Relaxed structures from a DFT study of C on Si's site in Si3N4 (P63/m)

They can include metastable forms, forms that only their symmetry keeps from distorting, and reference structures, such as a clean host or a free molecule. Many lattices were held, and may come from another functional. Learned potentials proposed many of the starting structures, and made any amorphous part.

A supercell with the defect (1 C, 48 N and 35 Si atoms, charge -2), relaxed in HSE06:
84
Lattice="3.8027 -6.5865 -5.8122 3.8027 6.5865 -5.8122 7.6055 0 5.8122" pbc="T T T"
N 6.232 -1.968 -9.478
N 9.946 -0.205 -9.428
N 6.598 2.184 -9.435
Si 5.426 -1.507 -8.01
Si 9.985 -1.168 -7.978
N 5.253 0.229 -7.971
N 8.964 1.952 -7.983
Si 7.403 2.696 -7.973
N 6.247 -1.99 -6.56
Si 7.824 -2.736 -6.538
N 9.974 -0.194 -6.536
Si 5.205 1.206 -6.522
Si 9.837 1.561 -6.527
N 6.6 2.252 -6.498
N 5.184 -4.619 -5.08
Si 3.609 -3.892 -5.071
N 3.819 -2.178 -5.1
N 8.63 -2.198 -5.099
N 11.396 -2.206 -5.071
Si 5.411 -1.504 -5.112
Si 12.994 -1.525 -5.14
Si 10.021 -1.156 -5.095
N 5.226 0.225 -5.096
N 12.832 0.206 -5.058
N 8.979 1.955 -5.071
N 4.816 4.414 -5.124
Si 6.233 5.431 -5.071
Si 7.459 2.768 -5.044
N 7.682 4.488 -4.957
N 6.234 -1.953 -3.688
Si 4.011 3.907 -3.665
N 9.958 4.569 -3.728
Si 6.008 -5.066 -3.615
N 7.592 -4.38 -3.612
N 10.393 -4.422 -3.616
Si 7.809 -2.664 -3.629
N 2.391 -0.204 -3.65
N 10.015 -0.201 -3.641
Si 5.201 1.148 -3.616
Si 12.795 1.172 -3.62
Si 9.818 1.531 -3.628
N 3.81 2.189 -3.64
N 6.596 2.177 -3.623
N 11.41 2.202 -3.628
Si 9.049 5.134 -2.388
Si 11.207 -3.904 -2.171
N 3.784 -2.19 -2.208
N 8.698 -2.212 -2.217
N 11.444 -2.186 -2.183
Si 5.423 -1.562 -2.164
Si 2.398 -1.171 -2.203
Si 10.05 -1.16 -2.195
N 5.198 0.178 -2.187
N 8.963 1.949 -2.171
N 4.787 4.387 -2.188
N 9.032 -6.326 -2.116
Si 7.365 2.642 -2.137
N 7.518 4.346 -2.082
N 6.267 -2.082 -0.886
Si 7.778 -2.658 -0.778
Si 11.554 3.961 -0.784
N 9.973 4.634 -0.795
Si 9.013 -5.415 -0.686
N 7.638 -4.401 -0.698
N 10.422 -4.397 -0.706
N 2.373 -0.228 -0.734
N 10.023 -0.198 -0.741
Si 5.193 0.986 -0.656
Si 2.22 1.497 -0.718
Si 9.824 1.528 -0.73
N 3.83 2.123 -0.689
N 6.574 2.081 -0.679
N 11.409 2.221 -0.739
N 8.644 -2.178 0.68
Si 10.026 -1.159 0.707
N 8.986 1.972 0.731
Si 7.385 2.659 0.741
N 5.167 0.072 0.858
C 4.97 -1.291 1.503
Si 7.747 -2.644 2.08
Si 5.163 1.146 2.226
Si 9.825 1.516 2.178
N 8.563 -2.144 3.567
N 8.995 1.968 3.638

A supercell with the defect (1 C, 48 N and 35 Si atoms, charge -2), relaxed in PBEsol:
84
Lattice="3.8027 -6.5865 -5.8122 3.8027 6.5865 -5.8122 7.6055 0 5.8122" pbc="T T T"
N 6.242 -1.978 -9.479
N 9.953 -0.194 -9.429
N 6.584 2.182 -9.434
Si 5.434 -1.522 -8.009
Si 9.996 -1.155 -7.978
N 5.254 0.215 -7.969
N 8.953 1.959 -7.984
Si 7.386 2.697 -7.973
N 6.258 -2.005 -6.558
Si 7.842 -2.742 -6.539
N 9.978 -0.178 -6.536
Si 5.198 1.195 -6.522
Si 9.83 1.579 -6.527
N 6.584 2.254 -6.496
N 5.176 -4.609 -5.081
Si 3.594 -3.889 -5.069
N 3.821 -2.177 -5.097
N 8.644 -2.196 -5.098
N 11.396 -2.205 -5.068
Si 5.419 -1.517 -5.11
Si 12.999 -1.539 -5.14
Si 10.03 -1.143 -5.094
N 5.223 0.212 -5.097
N 12.828 0.193 -5.057
N 8.965 1.958 -5.071
N 4.829 4.416 -5.13
Si 6.242 5.441 -5.073
Si 7.443 2.772 -5.044
N 7.689 4.489 -4.959
N 6.241 -1.963 -3.68
Si 4.027 3.906 -3.667
N 9.956 4.553 -3.742
Si 6.002 -5.053 -3.616
N 7.593 -4.381 -3.613
N 10.38 -4.427 -3.616
Si 7.822 -2.665 -3.628
N 2.395 -0.19 -3.649
N 10.021 -0.189 -3.639
Si 5.192 1.137 -3.618
Si 12.786 1.159 -3.618
Si 9.811 1.543 -3.628
N 3.81 2.19 -3.641
N 6.581 2.178 -3.624
N 11.409 2.202 -3.625
Si 9.059 5.118 -2.382
Si 11.191 -3.902 -2.171
N 3.781 -2.188 -2.208
N 8.706 -2.207 -2.212
N 11.444 -2.186 -2.181
Si 5.425 -1.576 -2.157
Si 2.402 -1.159 -2.204
Si 10.058 -1.147 -2.192
N 5.193 0.164 -2.192
N 8.951 1.954 -2.172
N 4.801 4.39 -2.19
N 9.031 -6.339 -2.114
Si 7.349 2.643 -2.136
N 7.521 4.347 -2.076
N 6.252 -2.088 -0.853
Si 7.782 -2.653 -0.774
Si 11.566 3.961 -0.788
N 9.976 4.624 -0.803
Si 9.005 -5.423 -0.683
N 7.637 -4.396 -0.697
N 10.409 -4.398 -0.704
N 2.376 -0.216 -0.735
N 10.029 -0.185 -0.74
Si 5.187 0.969 -0.657
Si 2.215 1.512 -0.718
Si 9.817 1.542 -0.73
N 3.835 2.119 -0.689
N 6.561 2.076 -0.68
N 11.409 2.222 -0.739
N 8.659 -2.175 0.677
Si 10.036 -1.146 0.708
N 8.977 1.985 0.73
Si 7.369 2.662 0.74
N 5.166 0.051 0.857
C 4.978 -1.303 1.492
Si 7.755 -2.645 2.074
Si 5.154 1.132 2.225
Si 9.819 1.532 2.178
N 8.569 -2.138 3.56
N 8.987 1.981 3.638

A supercell with the defect (1 C, 48 N and 35 Si atoms, charge -2), relaxed in RPBE:
84
Lattice="3.8027 -6.5865 -5.8122 3.8027 6.5865 -5.8122 7.6055 0 5.8122" pbc="T T T"
N 6.241 -1.974 -9.479
N 9.943 -0.197 -9.43
N 6.589 2.181 -9.434
Si 5.434 -1.519 -8.008
Si 9.991 -1.157 -7.977
N 5.261 0.217 -7.969
N 8.953 1.955 -7.984
Si 7.389 2.698 -7.972
N 6.258 -2 -6.557
Si 7.838 -2.74 -6.539
N 9.972 -0.181 -6.536
Si 5.201 1.196 -6.523
Si 9.83 1.574 -6.527
N 6.587 2.253 -6.496
N 5.176 -4.612 -5.081
Si 3.597 -3.889 -5.069
N 3.821 -2.176 -5.096
N 8.64 -2.195 -5.098
N 11.396 -2.205 -5.067
Si 5.42 -1.514 -5.109
Si 13 -1.537 -5.141
Si 10.027 -1.145 -5.094
N 5.229 0.215 -5.097
N 12.835 0.195 -5.058
N 8.964 1.953 -5.071
N 4.823 4.418 -5.13
Si 6.236 5.439 -5.075
Si 7.444 2.769 -5.045
N 7.685 4.488 -4.97
N 6.243 -1.958 -3.68
Si 4.024 3.907 -3.667
N 9.96 4.547 -3.737
Si 6.002 -5.056 -3.616
N 7.594 -4.384 -3.613
N 10.385 -4.429 -3.615
Si 7.821 -2.666 -3.628
N 2.391 -0.192 -3.649
N 10.016 -0.191 -3.639
Si 5.194 1.139 -3.618
Si 12.791 1.159 -3.619
Si 9.812 1.541 -3.629
N 3.81 2.19 -3.641
N 6.585 2.176 -3.624
N 11.412 2.2 -3.625
Si 9.057 5.12 -2.385
Si 11.194 -3.902 -2.171
N 3.783 -2.187 -2.206
N 8.703 -2.207 -2.212
N 11.444 -2.185 -2.181
Si 5.428 -1.573 -2.155
Si 2.402 -1.16 -2.203
Si 10.055 -1.149 -2.192
N 5.197 0.167 -2.191
N 8.952 1.95 -2.172
N 4.796 4.392 -2.189
N 9.04 -6.337 -2.114
Si 7.352 2.641 -2.136
N 7.519 4.346 -2.073
Si 7.778 -2.65 -0.774
N 6.253 -2.076 -0.847
Si 11.563 3.962 -0.788
N 9.976 4.627 -0.804
Si 9.009 -5.421 -0.684
N 7.637 -4.396 -0.697
N 10.413 -4.399 -0.704
N 2.37 -0.217 -0.735
N 10.025 -0.187 -0.74
Si 5.191 0.973 -0.658
Si 2.216 1.509 -0.718
Si 9.818 1.539 -0.73
N 3.834 2.12 -0.69
N 6.567 2.073 -0.68
N 11.409 2.221 -0.74
N 8.654 -2.172 0.677
Si 10.033 -1.147 0.709
N 8.978 1.98 0.729
Si 7.372 2.66 0.74
N 5.181 0.057 0.851
C 4.974 -1.3 1.5
Si 7.758 -2.646 2.076
Si 5.16 1.131 2.224
Si 9.819 1.529 2.178
N 8.568 -2.136 3.562
N 8.987 1.977 3.638
